Relaxed crystal structures

LiGe2 (Cmcm), relaxed in r2SCAN:
{"group": "Cmcm", "cell": {"a": 3.855, "b": 13.235, "c": 4.012}, "sites": [["Li", "4c", 0, 0.0864, 0.25], ["Ge", "4c", 0, 0.4367, 0.25], ["Ge", "4c", 0, 0.7803, 0.25]]}

PdGe2 (Cmce), relaxed in r2SCAN:
{"group": "Cmce", "cell": {"a": 11.631, "b": 5.987, "c": 5.994}, "sites": [["Pd", "8d", 0.1171, 0, 0], ["Ge", "8f", 0, 0.3512, 0.1506], ["Ge", "8e", 0.25, 0.2558, 0.25]]}

MgGe2 (Cmcm), relaxed in r2SCAN:
{"group": "Cmcm", "cell": {"a": 3.929, "b": 15.409, "c": 3.819}, "sites": [["Mg", "4c", 0, 0.1037, 0.25], ["Ge", "4c", 0, 0.445, 0.25], ["Ge", "4c", 0, 0.7511, 0.25]]}
